Relaxed surfaces of Ti3TcRh2 (P4/mmm)

Miller indices refer to the conventional cell with roughly a = 3.1 Å, c = 9.2 Å. A slab's termination, or an adsorbate's site, needn't be the most stable one. Unless it was free, the lattice is the bulk crystal's, which may come from another functional.

A (110) slab with Rh6Ti6 beyond the crystal's formula (Rh12Tc3Ti15), relaxed in r2SCAN:
30
Lattice="4.3922 0 0 0 9.1619 0 0 0 23.4843" pbc="T T F"
Ti 0 0 7.285
Ti 0 3.086 7.319
Ti 0 6.076 7.319
Rh 2.196 4.581 7.499
Rh 2.196 1.508 7.553
Rh 2.196 7.654 7.553
Ti 2.196 0 9.52
Ti 2.196 3.086 9.547
Tc 0 4.581 9.513
Ti 2.196 6.076 9.547
Rh 0 1.488 9.556
Rh 0 7.674 9.556
Ti 0 0 11.742
Rh 2.196 1.497 11.742
Ti 0 3.11 11.742
Tc 2.196 4.581 11.742
Ti 0 6.052 11.742
Rh 2.196 7.665 11.742
Rh 0 1.488 13.928
Ti 2.196 3.086 13.938
Ti 2.196 6.076 13.938
Rh 0 7.674 13.928
Ti 2.196 0 13.965
Tc 0 4.581 13.971
Rh 2.196 1.508 15.932
Rh 2.196 7.654 15.932
Rh 2.196 4.581 15.986
Ti 0 0 16.199
Ti 0 3.086 16.165
Ti 0 6.076 16.165

A (110) slab with Rh6Ti6 beyond the crystal's formula (Rh22Tc8Ti30), relaxed in r2SCAN:
60
Lattice="8.7843 0 0 0 9.1619 0 0 0 23.4843" pbc="T T F"
Ti 4.395 0 7.291
Ti 8.781 0 7.291
Ti 4.426 3.095 7.333
Ti 8.751 3.095 7.333
Ti 4.426 6.067 7.333
Ti 8.751 6.067 7.333
Rh 2.196 4.581 7.508
Tc 6.588 4.581 7.468
Rh 2.196 1.505 7.552
Rh 6.588 1.485 7.552
Rh 2.196 7.657 7.552
Rh 6.588 7.676 7.552
Ti 2.196 0 9.504
Ti 6.588 0 9.526
Ti 2.196 3.085 9.538
Ti 6.588 3.102 9.519
Tc 0.007 4.581 9.527
Tc 4.385 4.581 9.527
Ti 2.196 6.077 9.538
Ti 6.588 6.06 9.519
Rh 0.003 1.484 9.569
Rh 4.389 1.484 9.569
Rh 0.003 7.678 9.569
Rh 4.389 7.678 9.569
Ti 0 0 11.742
Ti 4.393 0 11.742
Rh 2.196 1.494 11.742
Rh 6.588 1.495 11.742
Ti 4.397 3.114 11.742
Ti 8.779 3.114 11.742
Tc 2.196 4.581 11.742
Tc 6.588 4.581 11.742
Ti 4.397 6.048 11.742
Ti 8.779 6.048 11.742
Rh 2.196 7.668 11.742
Rh 6.588 7.667 11.742
Rh 0.003 1.484 13.916
Rh 4.389 1.484 13.916
Ti 2.196 3.085 13.946
Ti 2.196 6.077 13.946
Rh 0.003 7.678 13.916
Rh 4.389 7.678 13.916
Ti 2.196 0 13.98
Ti 6.588 0 13.959
Ti 6.588 3.102 13.965
Tc 0.007 4.581 13.957
Tc 4.385 4.581 13.957
Ti 6.588 6.06 13.965
Rh 2.196 1.505 15.932
Rh 6.588 1.485 15.933
Rh 2.196 7.657 15.932
Rh 6.588 7.676 15.933
Rh 2.196 4.581 15.977
Tc 6.588 4.581 16.016
Ti 4.395 0 16.193
Ti 8.781 0 16.193
Ti 4.426 3.095 16.152
Ti 8.751 3.095 16.152
Ti 4.426 6.067 16.152
Ti 8.751 6.067 16.152

A (110) slab with Rh4Ti8 beyond the crystal's formula (Rh20Tc8Ti32), relaxed in r2SCAN:
60
Lattice="8.7843 0 0 0 9.1619 0 0 0 23.4843" pbc="T T F"
Ti 2.196 4.581 7.079
Ti 0.051 0 7.278
Ti 4.341 0 7.278
Ti 4.494 3.045 7.373
Ti 8.682 3.045 7.373
Ti 4.494 6.117 7.373
Ti 8.682 6.117 7.373
Rh 2.196 1.564 7.547
Tc 6.588 4.581 7.457
Rh 2.196 7.598 7.547
Rh 6.588 1.468 7.558
Rh 6.588 7.694 7.558
Ti 2.196 0 9.517
Ti 6.588 0 9.53
Ti 2.196 3.096 9.526
Tc 0.032 4.581 9.51
Tc 4.361 4.581 9.51
Ti 2.196 6.066 9.526
Rh 0.007 1.474 9.571
Rh 4.385 1.474 9.571
Ti 6.588 3.102 9.551
Ti 6.588 6.06 9.551
Rh 0.007 7.688 9.571
Rh 4.385 7.688 9.571
Ti 0.001 0 11.742
Ti 4.391 0 11.742
Rh 2.196 1.493 11.742
Rh 6.588 1.5 11.742
Ti 0.012 3.11 11.742
Ti 4.38 3.11 11.742
Tc 2.196 4.581 11.742
Tc 6.588 4.581 11.742
Ti 0.012 6.052 11.742
Ti 4.38 6.052 11.742
Rh 2.196 7.669 11.742
Rh 6.588 7.662 11.742
Rh 0.007 1.474 13.914
Rh 4.385 1.474 13.914
Ti 6.588 3.102 13.934
Ti 6.588 6.06 13.934
Rh 0.007 7.688 13.914
Rh 4.385 7.688 13.914
Ti 2.196 0 13.968
Ti 6.588 0 13.954
Ti 2.196 3.096 13.958
Tc 0.032 4.581 13.975
Tc 4.361 4.581 13.975
Ti 2.196 6.066 13.958
Rh 6.588 1.468 15.926
Rh 2.196 1.564 15.938
Rh 2.196 7.598 15.938
Rh 6.588 7.694 15.926
Tc 6.588 4.581 16.027
Ti 4.494 3.045 16.111
Ti 8.682 3.045 16.111
Ti 4.494 6.117 16.111
Ti 8.682 6.117 16.111
Ti 0.051 0 16.206
Ti 4.341 0 16.206
Ti 2.196 4.581 16.405
